Relaxed surfaces of Cs2SiHgTe4 (C2/c)

Miller indices refer to the conventional cell with roughly a = 12.1 Å, b = 12.1 Å, c = 17.9 Å, beta = 99.7°. A slab's termination, or an adsorbate's site, needn't be the most stable one. Unless it was free, the lattice is the bulk crystal's, which may come from another functional.

A (111) slab (16 Cs, 8 Hg, 8 Si and 32 Te atoms), relaxed in r2SCAN+rVV10 with the first 26 atoms held:
64
Lattice="8.6156 0 0 -1.7927 20.4301 0 0 0 29.8239" pbc="T T F"
Te 2.274 12.352 12.379
Te 0.196 8.728 12.525
Te 4.352 8.361 12.608
Te 6.822 12.176 12.586
Te 1.899 5.134 12.709
Cs 2.212 1.128 13.018
Cs 6.673 5.377 13.091
Te 6.487 1.632 13.229
Te 6.924 18.149 13.327
Te 2.111 18.18 13.807
Cs 4.51 15.163 13.99
Cs 0.241 14.967 14.143
Hg 4.541 19.328 14.228
Hg 2.307 5.505 15.596
Cs 6.607 9.865 15.681
Cs 2.338 9.669 15.834
Te 4.737 6.652 16.017
Te -0.076 6.683 16.497
Te 2.154 2.77 16.595
Cs 0.175 19.455 16.733
Cs 6.429 3.274 16.806
Te 4.949 19.699 17.115
Te 0.026 12.656 17.238
Te 2.497 16.471 17.216
Te 6.652 16.105 17.299
Te 4.574 12.48 17.444
Te 4.719 11.115 8.386
Hg 2.427 9.774 8.762
Cs 2.3 14.159 9.038
Cs 1.926 3.316 9.136
Te -0.038 11.018 9.103
Te 2.192 7.07 9.236
Cs 6.633 14.19 9.16
Cs 6.428 7.615 9.3
Te 4.32 0.538 9.736
Te 6.73 3.696 9.651
Te 0.014 17.178 9.795
Te 8.403 0.084 9.865
Te 4.504 16.866 10.276
Si 6.422 1.481 10.714
Si 6.573 18.163 10.85
Hg 2.228 18.612 11.109
Hg 4.593 10.782 11.184
Si 0.256 11.11 11.587
Si 2.232 7.365 11.726
Si 4.616 17.467 18.098
Si 6.593 13.722 18.236
Hg 2.256 14.05 18.64
Hg 4.62 6.22 18.715
Si 0.275 6.669 18.974
Si 2.219 2.921 19.11
Te 2.344 7.966 19.548
Te 0.238 4.318 19.959
Te 6.834 7.654 20.029
Te 4.321 3.864 20.088
Te 1.911 0.707 20.172
Cs 0.42 17.218 20.524
Te 4.656 17.763 20.588
Cs 6.715 1.086 20.687
Cs 0.215 10.643 20.664
Te 6.887 13.814 20.721
Cs 4.548 10.674 20.786
Hg 4.421 15.059 21.062
Te 2.13 13.717 21.438

A (201) slab (16 Cs, 8 Hg, 8 Si and 32 Te atoms), relaxed in r2SCAN+rVV10 with the first 26 atoms held:
64
Lattice="12.2022 0 0 6.1011 19.5801 0 0 0 29.9153" pbc="T T F"
Te 5.421 2.311 12.572
Hg 5.452 9.991 12.793
Si 3.74 0.503 13.022
Te 3.643 7.98 13.541
Te 9.744 8.535 13.646
Te 11.319 18.047 13.594
Te 17.073 18.047 13.594
Si 9.841 16.012 14.166
Hg 11.553 6.524 14.394
Te 11.522 14.204 14.615
Cs 8.285 0.812 14.697
Cs 12.933 10.436 14.829
Te 9.851 4.214 14.916
Te 2.351 1.165 14.999
Cs 5.37 14.524 15.086
Cs 3.917 4.568 15.218
Te 6.782 10.756 15.301
Hg 6.75 18.436 15.521
Si 8.462 8.948 15.75
Te 6.984 6.912 16.322
Te 13.432 6.912 16.322
Te 8.559 16.425 16.269
Te 14.661 16.98 16.374
Si 8.462 4.877 16.894
Hg 12.851 14.969 17.122
Te 6.782 3.069 17.343
Te 15.513 11.409 8.229
Hg 4.944 9.543 9.332
Te 3.751 6.968 9.554
Cs 3.201 3.444 9.703
Cs 6.187 13.203 9.814
Te 12.608 13.382 9.973
Si 14.297 11.684 10.415
Te 7.289 9.65 10.69
Te 2.518 0.024 10.873
Te 12.95 9.545 10.924
Si 14.488 7.591 11.472
Te 12.939 5.666 11.972
Cs 9.95 11.863 12.065
Hg 7.082 17.677 12.112
Te 8.431 15.244 12.238
Cs 6.921 6.221 12.285
Cs 14.159 15.738 12.349
Te 15.785 12.251 12.415
Cs 11.882 2.041 12.486
Cs 12.523 3.339 17.43
Te 14.721 12.709 17.5
Cs 4.144 9.222 17.567
Cs 11.382 18.739 17.631
Te 9.872 9.716 17.677
Hg 11.221 7.283 17.803
Cs 8.353 13.097 17.85
Te 17.567 19.294 17.943
Si 16.017 17.369 18.444
Te 9.684 5.356 19.042
Te 5.353 15.415 18.992
Te 11.014 15.31 19.226
Si 16.208 13.276 19.501
Te 5.695 11.578 19.943
Cs 12.116 11.757 20.102
Cs 9.001 1.936 20.212
Te 14.553 17.992 20.362
Hg 13.359 15.417 20.583
Te 14.993 13.551 21.687

A (001) slab (8 Cs, 4 Hg, 4 Si and 16 Te atoms), relaxed in r2SCAN+rVV10:
32
Lattice="8.6156 0 0 -0.0255 8.6155 0 0 0 31.2435" pbc="T T F"
Te 3.007 6.498 8.073
Te 2.751 1.872 8.168
Cs 7.546 2.124 8.696
Cs 7.416 6.347 9.007
Si 3.081 8.471 9.606
Hg 3.209 4.249 9.821
Te 5.22 0.135 10.921
Te 5.554 3.955 11.234
Te 1.082 8.532 11.245
Te 0.915 4.349 11.542
Hg 5.355 6.38 12.449
Si 1.111 6.48 12.811
Cs 3.243 2.203 13.738
Cs 7.509 2.096 13.822
Te 7.674 6.843 14.209
Te 3.131 6.598 14.297
Te 5.459 2.018 16.947
Te 0.916 1.772 17.034
Cs 1.081 6.52 17.422
Cs 5.347 6.412 17.505
Si 7.48 2.135 18.432
Hg 3.235 2.235 18.794
Te 7.675 4.267 19.701
Te 7.508 0.084 19.998
Te 3.036 4.66 20.01
Te 3.37 8.481 20.323
Hg 5.381 4.367 21.423
Si 5.509 0.145 21.637
Cs 1.175 2.268 22.237
Cs 1.044 6.491 22.548
Te 5.839 6.744 23.075
Te 5.583 2.118 23.17

A (11-1) slab (16 Cs, 8 Hg, 8 Si and 32 Te atoms), relaxed in r2SCAN+rVV10:
64
Lattice="8.6156 0 0 -1.8437 18.8294 0 0 0 33.1527" pbc="T T F"
Te 5.351 13.953 8.205
Cs 5.102 17.699 8.69
Te 4.683 1.898 9.546
Te -0.163 2.615 9.984
Cs 0.225 8.999 10.244
Si 4.7 13.527 10.494
Hg 2.268 1.53 10.647
Te 2.527 12.208 10.598
Cs 4.464 8.893 10.815
Te 2.221 5.874 11.176
Te 6.637 11.996 11.269
Hg 4.527 3.959 11.401
Te 6.734 5.909 11.496
Si 0.184 4.482 11.594
Te 4.618 15.643 11.87
Cs 0.302 15.037 12.063
Cs 6.418 0.589 12.826
Te 2.103 0.139 13.165
Hg 2.277 11.752 13.346
Si 6.56 11.322 13.738
Te 0.138 3.696 14.045
Te 0.006 9.887 13.953
Te 4.318 3.531 14.221
Te 4.502 10.025 14.389
Si 2.203 2.236 14.544
Hg 4.472 14.798 14.613
Te 6.841 13.373 15.127
Cs 2.319 6.792 15.299
Cs 6.564 6.987 15.257
Te 2.077 13.695 15.264
Cs 0.177 16.735 16.182
Te 4.883 17.222 16.208
Te 1.889 1.608 16.945
Cs 6.595 2.094 16.97
Te 4.695 5.134 17.889
Cs 0.207 11.842 17.895
Cs 4.453 12.037 17.854
Te -0.069 5.456 18.025
Hg 2.3 4.031 18.539
Si 4.569 16.593 18.609
Te 2.27 8.805 18.763
Te 2.454 15.299 18.931
Te 6.634 15.133 19.108
Te 6.766 8.942 19.2
Si 0.212 7.507 19.415
Hg 4.495 7.077 19.806
Te 4.668 18.691 19.988
Cs 0.354 18.24 20.327
Cs 6.47 3.793 21.089
Te 2.154 3.186 21.283
Si 6.588 14.347 21.559
Te 0.038 12.921 21.657
Hg 2.245 14.871 21.752
Te 0.135 6.833 21.883
Te 4.551 12.955 21.977
Cs 2.307 9.936 22.337
Hg 4.504 17.299 22.506
Te 4.245 6.622 22.554
Si 2.071 5.302 22.658
Cs 6.547 9.83 22.909
Te 6.935 16.214 23.168
Te 2.089 16.931 23.607
Cs 1.67 1.131 24.463
Te 1.421 4.877 24.947

A (20-1) slab (16 Cs, 8 Hg, 8 Si and 32 Te atoms), relaxed in r2SCAN+rVV10 with the first 27 atoms held:
64
Lattice="12.2022 0 0 -6.1011 17.9087 0 0 0 29.9501" pbc="T T F"
Te 1.23 5.371 12.464
Te 6.984 5.371 12.464
Te 5.421 11.304 12.633
Te 2.458 14.073 12.592
Cs -0.731 11.845 12.812
Te 9.851 2.375 12.994
Cs 3.917 2.84 13.018
Hg -0.649 6.854 13.756
Si -2.361 16.187 13.753
Si 8.462 4.105 14.158
Hg 6.75 13.438 14.155
Te 2.351 0.008 14.917
Cs 2.184 17.452 14.893
Cs 6.832 8.447 15.099
Te 3.643 6.219 15.319
Te 0.681 8.988 15.278
Te -0.883 14.921 15.447
Te 4.871 14.921 15.447
Te 6.782 2.946 15.616
Te 9.744 5.714 15.575
Cs 0.731 3.487 15.795
Te -3.75 11.925 15.977
Cs 2.184 12.39 16
Si 2.361 7.828 16.736
Hg -5.452 16.404 16.738
Hg 5.452 5.08 17.138
Si -2.361 13.655 17.141
Te -1.037 14.227 8.85
Hg 0.816 12.414 9.056
Te 9.587 5.22 9.284
Te 6.667 7.923 9.418
Te 5.029 14.024 9.38
Cs 0.198 7.652 9.487
Cs 7.904 11.558 9.756
Te 2.606 10.732 9.993
Si 8.327 6.801 10.784
Si 3.983 12.669 11.079
Hg 0.352 15.069 11.08
Hg -1.076 4.355 11.365
Cs 3.97 7.929 12.018
Te -2.447 8.46 12.084
Cs 5.516 16.733 12.079
Te -3.613 14.589 12.303
Te -0.689 17.393 12.33
Te 11.129 0.687 17.786
Te 3.825 9.539 17.809
Cs -0.858 17.904 17.934
Cs -1.927 9.221 18.131
Te 0.85 6.532 18.35
Cs 5.609 12.945 18.532
Te 7.261 6.704 18.599
Te -0.667 12.699 18.606
Te -3.663 15.3 18.603
Te 2.19 15.473 18.626
Te 3.62 3.483 18.852
Cs 9.855 4.029 18.887
Si 3.118 17.634 19.015
Hg 4.908 7.617 19.615
Si 2.137 5.141 20.089
Te 8.06 1.172 20.542
Cs 1.482 0.633 20.554
Te 0.417 4.057 21.43
Cs 6.206 4.352 21.467
Te 3.311 6.743 21.633
